Relaxed structures: Pnma LaAsTe(100) on R-3 MgTiO3(0001)

2 cells of LaAsTe(100) on 4 of MgTiO3(0001), with [010] along [10-10]; the film is strained by +4.4% and −2.6% in the plane and −0.5% along its normal. The learned potential PET-MAD placed the film on the substrate, for up to three pairs of terminations. DFT then relaxed up to 6 Å on each side of the interface, with the rest of the substrate held and the rest of the film rigid, and the same atoms of each slab alone.

The interface (24 As, 24 La, 32 Mg, 96 O, 24 Te and 32 Ti atoms), relaxed in r2SCAN+rVV10:
232
Lattice="0 8.7375 0 -10.0892 0 0 0 0 56" pbc="T T F"
Mg -7.57 4.367 7.156
Mg -2.525 4.367 7.156
Mg -5.047 8.736 7.156
Mg -0.003 8.736 7.156
O -8.228 0.048 7.486
O -3.183 0.048 7.486
O -6.02 1.589 7.485
O -0.976 1.589 7.485
O -8.459 2.729 7.488
O -3.414 2.729 7.488
O -5.705 4.417 7.486
O -0.661 4.417 7.486
O -8.543 5.957 7.485
O -3.498 5.957 7.485
O -5.937 7.098 7.488
O -0.892 7.098 7.488
Ti -5.048 2.912 8.31
Ti -0.003 2.912 8.31
Ti -7.57 7.28 8.31
Ti -2.526 7.28 8.31
Ti -7.57 1.456 8.819
Ti -2.525 1.456 8.819
Ti -5.048 5.825 8.819
Ti -0.003 5.825 8.819
O -9.242 1.59 9.684
O -4.197 1.59 9.684
O -6.613 2.838 9.683
O -1.569 2.838 9.683
O -9.369 4.308 9.682
O -4.325 4.308 9.682
O -6.719 5.959 9.684
O -1.675 5.959 9.684
O -9.136 7.207 9.683
O -4.091 7.207 9.683
O -6.847 8.677 9.682
O -1.802 8.677 9.682
Mg -5.045 0.001 10.634
Mg 0 0.001 10.634
Mg -7.567 4.369 10.634
Mg -2.523 4.369 10.634
Mg -5.045 2.913 11.176
Mg 0 2.913 11.176
Mg -7.567 7.282 11.176
Mg -2.523 7.282 11.176
O -8.551 0.084 12.1
O -3.506 0.084 12.1
O -5.886 1.29 12.1
O -0.842 1.29 12.1
O -8.264 2.995 12.1
O -3.219 2.995 12.1
O -6.029 4.453 12.1
O -0.984 4.453 12.1
O -8.409 5.659 12.1
O -3.364 5.659 12.1
O -5.741 7.363 12.1
O -0.697 7.363 12.1
Ti -7.567 1.456 12.902
Ti -2.522 1.456 12.902
Ti -5.045 5.825 12.902
Ti 0 5.825 12.902
Ti -5.045 0 13.516
Ti 0 0 13.516
Ti -7.567 4.369 13.516
Ti -2.522 4.369 13.516
O -6.725 0.166 14.318
O -1.681 0.166 14.318
O -9.105 1.372 14.318
O -4.061 1.372 14.318
O -6.87 2.83 14.318
O -1.826 2.83 14.318
O -9.247 4.535 14.318
O -4.203 4.535 14.318
O -6.583 5.741 14.318
O -1.538 5.741 14.318
O -9.393 7.199 14.318
O -4.348 7.199 14.318
Mg -5.045 2.913 15.214
Mg 0 2.913 15.214
Mg -7.567 7.281 15.214
Mg -2.522 7.281 15.214
Mg -7.567 1.456 15.806
Mg -2.522 1.456 15.806
Mg -5.045 5.825 15.806
Mg 0 5.825 15.806
O -5.741 1.538 16.701
O -0.697 1.538 16.701
O -8.551 2.996 16.701
O -3.506 2.996 16.701
O -5.886 4.203 16.701
O -0.842 4.203 16.701
O -8.264 5.907 16.701
O -3.219 5.907 16.701
O -6.029 7.365 16.701
O -0.984 7.365 16.701
O -8.409 8.572 16.701
O -3.364 8.572 16.701
Ti -5.045 0 17.504
Ti 0 0 17.504
Ti -7.567 4.369 17.504
Ti -2.522 4.369 17.504
Ti -5.045 2.913 18.117
Ti 0 2.913 18.117
Ti -7.567 7.281 18.117
Ti -2.522 7.281 18.117
O -9.393 1.374 18.92
O -4.348 1.374 18.92
O -6.725 3.078 18.92
O -1.681 3.078 18.92
O -9.105 4.285 18.92
O -4.061 4.285 18.92
O -6.87 5.743 18.92
O -1.826 5.743 18.92
O -9.247 7.447 18.92
O -4.203 7.447 18.92
O -6.583 8.654 18.92
O -1.538 8.654 18.92
Mg -7.565 1.454 19.823
Mg -2.518 1.456 19.823
Mg -10.082 5.841 19.851
Mg -5.051 5.813 19.855
Mg -2.513 4.352 20.247
Mg -10.072 0.016 20.422
Mg -7.571 4.371 20.443
Mg -5.067 8.723 20.419
O -8.239 0.056 21.288
O -3.221 0.072 21.302
O -5.989 1.552 21.343
O -8.452 2.748 21.332
O -5.734 4.416 21.343
O -8.594 5.893 21.341
O -5.899 7.085 21.343
O -0.861 7.126 21.286
O -0.961 1.553 21.355
O -3.313 2.859 21.414
O -3.402 5.8 21.397
O -0.843 4.396 21.492
Ti -2.466 7.278 22.137
Ti -7.598 7.294 22.23
Ti -10.016 2.871 22.334
Ti -5.082 2.915 22.274
Ti -2.466 1.374 22.656
Ti -7.573 1.454 22.704
Mg -2.485 4.358 22.788
Ti -9.998 5.791 22.785
Ti -5.14 5.809 22.753
O -9.235 1.563 23.522
O -6.607 2.795 23.539
O -4.284 4.325 23.541
O -6.753 5.893 23.518
O -1.668 5.986 23.532
O -9.163 7.215 23.516
O -4.172 7.236 23.517
O -1.812 8.62 23.528
O -6.944 8.665 23.481
O -4.105 1.603 23.572
O -1.641 2.764 23.632
O -9.28 4.31 23.573
Mg -5.185 0.079 24.164
Mg -10.031 8.735 24.42
Mg -7.452 4.312 24.551
La -2.829 6.901 25.508
La -3.084 2.718 25.664
Te -5.225 4.841 26.688
As -1.002 0.195 26.81
Te -4.931 0.404 26.811
As -0.968 4.926 26.969
Te -8.132 2.656 27.961
As -1.707 7.005 28.259
Te -7.926 7.237 28.386
As -1.857 3.16 28.522
La -5.18 2.604 29.247
La -4.872 6.942 29.204
La -9.964 0.6 29.619
La -9.658 4.895 29.695
As -6.933 0.125 30.456
Te -2.91 4.709 30.493
Te -3.005 0.495 30.647
As -6.741 4.834 30.828
Te -9.934 2.705 32.118
As -6.064 2.745 32.08
Te -9.934 7.073 32.118
As -6.064 7.114 32.08
La -2.961 2.698 33.142
La -2.961 7.067 33.142
La -8.005 0.515 33.587
La -8.005 4.884 33.587
Te -4.889 0.519 34.61
As -1.022 0.56 34.646
Te -4.889 4.888 34.61
As -1.022 4.929 34.646
Te -7.979 2.731 36.047
As -1.769 2.687 36.013
Te -7.979 7.099 36.047
As -1.769 7.056 36.013
La -4.867 2.737 37.076
La -4.867 7.106 37.076
La -9.911 0.549 37.515
La -9.911 4.918 37.515
Te -2.937 0.548 38.54
Te -2.937 4.917 38.54
As -6.812 0.504 38.576
As -6.812 4.873 38.576
As -6.064 2.745 39.941
As -6.064 7.114 39.941
Te -9.934 2.705 39.98
Te -9.934 7.073 39.98
La -2.961 2.698 41.004
La -2.961 7.067 41.004
La -8.005 0.515 41.449
La -8.005 4.884 41.449
Te -4.889 0.519 42.472
As -1.022 0.56 42.508
Te -4.889 4.888 42.472
As -1.022 4.929 42.508
As -1.796 2.705 43.85
As -1.796 7.074 43.85
Te -8.019 2.713 43.953
Te -8.019 7.082 43.953
La -4.802 2.712 44.943
La -4.802 7.081 44.943
La -10.048 0.526 45.351
La -10.048 4.895 45.351
As -6.833 0.523 46.345
Te -2.973 0.533 46.313
As -6.833 4.892 46.345
Te -2.973 4.902 46.313
As -6.119 2.715 47.735
As -6.119 7.084 47.735
Te -0.025 2.706 48.037
Te -0.025 7.074 48.037
La -8.047 0.515 48.854
La -8.047 4.884 48.854

The strained slab of Pnma LaAsTe(100) alone (24 As, 24 La and 24 Te atoms), relaxed in r2SCAN+rVV10:
72
Lattice="0 8.7375 0 -10.0892 0 0 0 0 38.4" pbc="T T F"
La -2.946 2.643 7.643
La -2.946 7.011 7.643
Te -4.97 0.458 8.505
Te -4.97 4.827 8.505
As -0.968 0.462 8.792
As -0.968 4.83 8.792
Te -7.966 2.64 10.189
As -1.745 2.629 10.22
Te -7.966 7.008 10.189
As -1.745 6.998 10.22
La -4.951 2.643 11.142
La -4.952 7.012 11.142
La -9.77 0.451 11.592
La -9.771 4.82 11.592
Te -2.901 0.455 12.498
Te -2.901 4.824 12.498
As -6.779 0.467 12.604
As -6.779 4.835 12.604
Te -9.884 2.63 14.025
As -6.014 2.671 13.987
Te -9.884 6.999 14.025
As -6.014 7.04 13.987
La -2.91 2.624 15.049
La -2.91 6.993 15.049
La -7.954 0.441 15.494
La -7.954 4.81 15.494
Te -4.838 0.445 16.517
Te -4.838 4.814 16.517
As -0.971 0.486 16.554
As -0.971 4.854 16.554
As -1.718 2.613 17.92
As -1.718 6.981 17.92
Te -7.928 2.656 17.954
Te -7.928 7.025 17.954
La -4.816 2.663 18.983
La -4.816 7.032 18.983
La -9.86 0.475 19.422
La -9.86 4.844 19.422
Te -2.886 0.474 20.448
Te -2.886 4.843 20.448
As -6.761 0.43 20.483
As -6.761 4.799 20.483
As -6.014 2.671 21.849
As -6.014 7.04 21.849
Te -9.884 2.63 21.887
Te -9.884 6.999 21.887
La -2.91 2.624 22.911
La -2.91 6.993 22.911
La -7.954 0.441 23.356
La -7.954 4.81 23.356
Te -4.838 0.445 24.379
As -0.971 0.486 24.416
Te -4.838 4.814 24.379
As -0.971 4.854 24.416
As -1.745 2.631 25.757
As -1.745 7 25.757
Te -7.968 2.639 25.861
Te -7.968 7.008 25.861
La -4.751 2.638 26.85
La -4.751 7.007 26.85
La -9.997 0.452 27.259
La -9.997 4.821 27.259
Te -2.922 0.459 28.221
Te -2.922 4.828 28.221
As -6.782 0.449 28.252
As -6.782 4.817 28.252
As -6.068 2.641 29.642
As -6.068 7.01 29.642
Te -10.063 2.631 29.945
Te -10.063 7 29.945
La -7.997 0.441 30.761
La -7.997 4.81 30.761
